Relaxed structures: P63mc ZnO(10-10) on P-3m1 CaMg2N2(10-11)

4 cells of ZnO(10-10) on 3 of CaMg2N2(10-11), with [2-423] along [1-10-1]; the film is strained by +4.7% and +1.6% in the plane and −3.8% along its normal. The learned potential PET-MAD placed the film on the substrate, for up to three pairs of terminations. DFT then relaxed up to 6 Å on each side of the interface, with the rest of the substrate held and the rest of the film rigid, and the same atoms of each slab alone.

The interface (21 Ca, 42 Mg, 42 N, 64 O and 64 Zn atoms), relaxed in r2SCAN+rVV10:
233
Lattice="-5.2847 -6.768 0 5.2847 -6.768 0 0 0 53.76" pbc="T T F"
Mg -0.004 -11.191 7.458
Mg -1.765 -4.423 7.458
Mg 1.758 -4.423 7.458
N -1.764 -10.236 7.994
N 1.759 -10.236 7.994
N -0.002 -3.468 7.994
Ca -3.519 -8.189 8.097
Ca 0.004 -8.189 8.097
Ca 3.527 -8.189 8.097
N -0.003 -13.154 8.429
N -1.765 -6.386 8.429
N 1.759 -6.386 8.429
Mg -3.527 -5.447 9.087
Mg -0.004 -5.446 9.087
Mg 3.519 -5.446 9.087
Mg -1.762 -9.741 10.042
Mg 1.762 -9.741 10.042
Mg 0 -2.973 10.042
N -3.523 -8.79 10.709
N 0 -8.79 10.709
N 3.524 -8.79 10.709
Ca -1.762 -6.901 10.911
Ca 1.761 -6.901 10.911
Ca -0.001 -0.133 10.911
N -3.523 -4.982 11.123
N 0 -4.982 11.123
N 3.523 -4.982 11.123
Mg 0 -10.79 11.742
Mg -1.762 -4.022 11.742
Mg 1.761 -4.022 11.742
Mg -3.523 -8.36 12.789
Mg 0 -8.36 12.789
Mg 3.523 -8.36 12.789
N -1.762 -7.403 13.445
N 1.762 -7.403 13.445
N 0 -0.635 13.445
Ca -3.523 -5.502 13.624
Ca 0 -5.502 13.624
Ca 3.523 -5.502 13.624
N 0 -10.368 13.803
N -1.762 -3.6 13.803
N 1.762 -3.6 13.803
Mg -1.762 -9.412 14.459
Mg 1.762 -9.412 14.459
Mg 0 -2.644 14.459
Mg -1.762 -6.985 15.512
Mg 1.762 -6.985 15.512
Mg 0 -0.217 15.512
N -3.523 -6.028 16.168
N 0 -6.028 16.168
N 3.523 -6.028 16.168
Ca 0 -10.894 16.347
Ca -1.762 -4.127 16.347
Ca 1.762 -4.126 16.347
N -1.762 -8.993 16.526
N 1.762 -8.993 16.526
N 0 -2.225 16.526
Mg -3.523 -8.036 17.182
Mg 0 -8.036 17.182
Mg 3.523 -8.036 17.182
Mg -3.523 -5.609 18.235
Mg 0 -5.609 18.235
Mg 3.523 -5.609 18.235
N 0 -11.42 18.892
N -1.762 -4.652 18.892
N 1.762 -4.652 18.892
Ca -1.762 -9.519 19.071
Ca 1.762 -9.519 19.071
Ca 0 -2.751 19.071
N -3.523 -7.617 19.25
N 0 -7.617 19.25
N 3.523 -7.617 19.25
Mg 0 -13.429 19.906
Mg -1.762 -6.661 19.906
Mg 1.762 -6.661 19.906
Mg -0.046 -10.999 20.959
Mg 1.785 -4.253 20.996
Mg -1.734 -4.225 20.959
N -1.746 -10.04 21.617
N 1.758 -9.994 21.557
N -0.015 -3.286 21.62
Ca -3.528 -8.191 21.796
Ca -0.018 -8.112 21.771
Ca 3.533 -8.077 21.755
N -0.022 -13.029 21.96
N -1.737 -6.258 21.963
N 1.773 -6.26 22
Mg -3.537 -5.308 22.512
Mg 0.022 -5.321 22.686
Mg 3.534 -5.355 22.762
Mg 1.772 -9.596 23.584
Mg -1.752 -9.616 23.687
Mg -0.061 -2.841 23.667
N -3.529 -8.719 24.143
N -0.054 -8.672 24.444
N 3.54 -8.611 24.524
Ca -1.874 -6.704 24.488
N -3.442 -4.814 24.45
Ca -5.038 -6.906 24.704
N -0.141 -4.799 24.732
N 3.563 -4.796 24.783
Ca 1.778 -6.976 24.942
Mg 0.189 -10.761 25.24
Mg 1.713 -3.87 25.269
Mg -1.943 -3.803 25.36
Zn -0.635 -8.363 26.477
Zn 4.068 -8.301 26.629
Zn -0.368 -5.125 26.747
Zn 3.757 -4.822 26.858
O 0.739 -1.188 26.865
O 1.239 -8.077 26.985
O 0.579 -11.421 27.08
O 1.47 -4.641 27.146
O -1.591 -6.561 27.29
O -1.663 -3.361 27.377
O -1.671 -9.658 27.539
Zn -3.723 -6.303 27.541
O 3.624 -6.625 27.609
Zn 1.609 -9.879 27.721
Zn 1.657 -2.649 27.74
Zn 1.732 -6.503 27.978
Zn -1.124 -6.496 29.331
Zn -1.003 -9.838 29.406
Zn 4.369 -6.482 29.435
Zn -1.049 -3.106 29.355
O -4.229 -6.427 29.48
O 0.922 -3.003 29.525
O 0.977 -9.808 29.569
O 0.85 -6.421 29.655
O -1.688 -8.154 30.24
O 3.614 -8.174 30.218
O -1.676 -4.782 30.205
O 3.606 -4.778 30.212
Zn -3.666 -8.109 30.328
Zn 1.625 -8.124 30.338
Zn -3.659 -4.743 30.316
Zn 1.601 -4.693 30.297
Zn -1.065 -11.521 32.13
Zn -1.065 -8.137 32.13
Zn -1.065 -4.753 32.13
Zn -1.065 -1.369 32.13
O 0.933 -11.516 32.154
O 0.932 -8.132 32.154
O 0.933 -4.748 32.154
O 0.932 -1.364 32.154
O -1.71 -9.825 32.949
O -1.71 -6.441 32.949
O 3.575 -6.441 32.949
O -1.71 -3.058 32.949
Zn 1.577 -9.827 32.974
Zn -3.708 -6.443 32.974
Zn 1.577 -6.443 32.974
Zn 1.577 -3.059 32.974
Zn -1.065 -9.829 34.824
O 0.932 -9.824 34.848
O -4.352 -6.44 34.848
Zn -1.065 -6.445 34.824
O 0.932 -6.44 34.848
Zn 4.219 -6.445 34.824
Zn -1.065 -3.061 34.824
O 0.932 -3.056 34.848
O -1.71 -8.133 35.642
O 3.575 -8.133 35.642
O -1.71 -4.75 35.642
O 3.575 -4.749 35.642
Zn -3.708 -8.135 35.667
Zn 1.577 -8.135 35.667
Zn -3.708 -4.751 35.667
Zn 1.577 -4.751 35.667
Zn -1.065 -11.521 37.517
O 0.933 -11.516 37.542
Zn -1.065 -8.137 37.517
O 0.932 -8.132 37.542
Zn -1.065 -4.753 37.517
O 0.933 -4.748 37.542
Zn -1.065 -1.369 37.517
O 0.932 -1.364 37.542
O -1.71 -9.825 38.336
O -1.71 -6.441 38.336
O 3.575 -6.441 38.336
O -1.71 -3.058 38.336
Zn 1.577 -9.827 38.361
Zn -3.708 -6.443 38.361
Zn 1.577 -6.443 38.361
Zn 1.577 -3.059 38.361
Zn -1.065 -9.829 40.211
O 0.932 -9.824 40.235
O -4.352 -6.44 40.235
Zn -1.065 -6.445 40.211
O 0.932 -6.44 40.235
Zn 4.219 -6.445 40.211
Zn -1.065 -3.061 40.211
O 0.932 -3.056 40.235
O -1.71 -8.133 41.03
O 3.575 -8.133 41.03
O -1.71 -4.75 41.03
O 3.575 -4.749 41.03
Zn -3.708 -8.135 41.054
Zn 1.577 -8.135 41.054
Zn -3.708 -4.751 41.054
Zn 1.577 -4.751 41.054
Zn -1.081 -11.516 42.922
O 0.923 -11.514 42.926
Zn -1.081 -8.132 42.922
O 0.923 -8.13 42.926
Zn 4.204 -8.132 42.922
Zn -1.081 -4.748 42.922
O 0.923 -4.746 42.926
O 0.923 -1.362 42.926
O -1.714 -9.823 43.705
Zn 1.593 -9.822 43.678
Zn -3.692 -6.438 43.678
O -1.714 -6.439 43.705
Zn 1.593 -6.438 43.678
O 3.571 -6.439 43.705
O -1.714 -3.055 43.705
Zn 1.593 -3.054 43.678
O 0.929 -9.819 45.608
O -4.356 -6.435 45.608
O 0.929 -6.435 45.608
O 0.929 -3.051 45.608
Zn -1.071 -9.82 45.675
Zn -1.071 -6.436 45.675
Zn 4.214 -6.436 45.675
Zn -1.071 -3.052 45.675
Zn -3.553 -8.128 46.079
Zn 1.732 -8.128 46.079
Zn -3.553 -4.744 46.079
Zn 1.732 -4.744 46.079
O -1.707 -8.127 46.317
O 3.577 -8.127 46.317
O -1.707 -4.743 46.317
O 3.577 -4.743 46.317

The strained slab of P63mc ZnO(10-10) alone (64 O and 64 Zn atoms), relaxed in r2SCAN+rVV10:
128
Lattice="-5.2847 -6.768 0 5.2847 -6.768 0 0 0 33.6" pbc="T T F"
O 0.908 -11.525 7.074
O 0.909 -8.141 7.075
O 0.908 -4.757 7.075
O 0.908 -1.373 7.075
Zn -0.938 -11.527 7.314
Zn -0.936 -8.142 7.314
Zn -0.937 -4.758 7.313
Zn -0.937 -1.375 7.314
Zn 1.544 -9.834 7.718
Zn 1.545 -6.45 7.717
Zn -3.74 -6.449 7.717
Zn 1.544 -3.066 7.718
O -1.741 -9.834 7.783
O -1.74 -6.449 7.784
O 3.545 -6.45 7.784
O -1.741 -3.066 7.784
Zn -1.076 -9.837 9.714
O 0.901 -9.837 9.688
O -4.383 -6.453 9.687
Zn -1.076 -6.453 9.714
O 0.902 -6.453 9.687
Zn 4.208 -6.453 9.714
Zn -1.076 -3.068 9.715
O 0.902 -3.069 9.688
Zn 1.534 -11.53 10.47
Zn -3.751 -8.146 10.47
O -1.746 -8.145 10.466
Zn 1.534 -8.146 10.47
O 3.538 -8.144 10.467
O -1.747 -4.761 10.466
Zn 1.534 -4.762 10.47
O 3.538 -4.76 10.466
Zn -1.093 -11.535 12.338
Zn -1.093 -8.151 12.338
Zn 4.192 -8.151 12.338
Zn -1.093 -4.767 12.338
O 0.905 -11.531 12.363
O 0.905 -8.147 12.363
O 0.905 -4.763 12.363
O 0.905 -1.379 12.363
O -1.737 -9.84 13.157
Zn 1.55 -9.841 13.182
Zn -3.735 -6.457 13.182
O -1.737 -6.456 13.157
Zn 1.55 -6.457 13.182
O 3.547 -6.456 13.157
O -1.737 -3.072 13.157
Zn 1.55 -3.073 13.182
Zn -1.093 -9.843 15.032
Zn -1.093 -6.459 15.032
Zn 4.192 -6.459 15.032
Zn -1.093 -3.075 15.032
O 0.905 -9.839 15.056
O -4.379 -6.455 15.056
O 0.905 -6.455 15.056
O 0.905 -3.071 15.056
Zn 1.55 -11.533 15.875
Zn -3.735 -8.149 15.875
O -1.737 -8.148 15.851
Zn 1.55 -8.149 15.875
O 3.547 -8.148 15.851
O -1.737 -4.764 15.851
Zn 1.55 -4.765 15.875
O 3.547 -4.764 15.851
Zn -1.093 -11.535 17.725
O 0.905 -11.531 17.75
Zn -1.093 -8.151 17.725
Zn 4.192 -8.151 17.725
O 0.905 -8.147 17.75
Zn -1.093 -4.767 17.725
O 0.905 -4.763 17.75
O 0.905 -1.379 17.75
O -1.737 -9.84 18.544
O -1.737 -6.456 18.544
O 3.547 -6.456 18.544
O -1.737 -3.072 18.544
Zn 1.55 -9.841 18.569
Zn -3.735 -6.457 18.569
Zn 1.55 -6.457 18.569
Zn 1.55 -3.073 18.569
Zn -1.093 -9.843 20.419
O 0.905 -9.839 20.443
O -4.379 -6.455 20.443
Zn -1.093 -6.459 20.419
O 0.905 -6.455 20.443
Zn 4.192 -6.459 20.419
Zn -1.093 -3.075 20.419
O 0.905 -3.071 20.443
O -1.737 -8.148 21.238
O 3.547 -8.148 21.238
O -1.737 -4.764 21.238
O 3.547 -4.764 21.238
Zn 1.55 -11.533 21.263
Zn -3.735 -8.149 21.263
Zn 1.55 -8.149 21.263
Zn 1.55 -4.765 21.263
Zn -1.108 -11.53 23.13
O 0.896 -11.528 23.134
Zn -1.108 -8.146 23.13
O 0.896 -8.144 23.134
Zn 4.176 -8.146 23.13
Zn -1.108 -4.762 23.13
O 0.896 -4.76 23.134
O 0.896 -1.376 23.134
O -1.741 -9.837 23.913
Zn 1.566 -9.836 23.886
Zn -3.719 -6.452 23.886
O -1.741 -6.453 23.913
Zn 1.566 -6.452 23.886
O 3.544 -6.453 23.913
O -1.741 -3.069 23.913
Zn 1.566 -3.068 23.886
O 0.902 -9.834 25.817
O -4.383 -6.449 25.817
O 0.902 -6.449 25.817
O 0.902 -3.065 25.817
Zn -1.098 -9.834 25.883
Zn -1.098 -6.45 25.883
Zn 4.187 -6.45 25.883
Zn -1.098 -3.066 25.883
Zn -3.58 -8.143 26.287
Zn 1.705 -8.142 26.287
Zn -3.58 -4.758 26.287
Zn 1.705 -4.758 26.287
O -1.734 -8.141 26.526
O 3.55 -8.141 26.526
O -1.735 -4.757 26.526
O 3.55 -4.757 26.526
